Relaxed crystal structures

Mn4GeAs3 (Pmm2), relaxed in r2SCAN:
{"group": "Pmm2", "cell": {"a": 3.724, "b": 5.694, "c": 6.434}, "sites": [["Mn", "2g", 0, 0.2501, 0], ["Mn", "2h", 0.5, 0.2478, 0.499], ["Ge", "1a", 0, 0, 0.6663], ["As", "1b", 0, 0.5, 0.336], ["As", "1c", 0.5, 0, 0.1653], ["As", "1d", 0.5, 0.5, 0.8302]]}
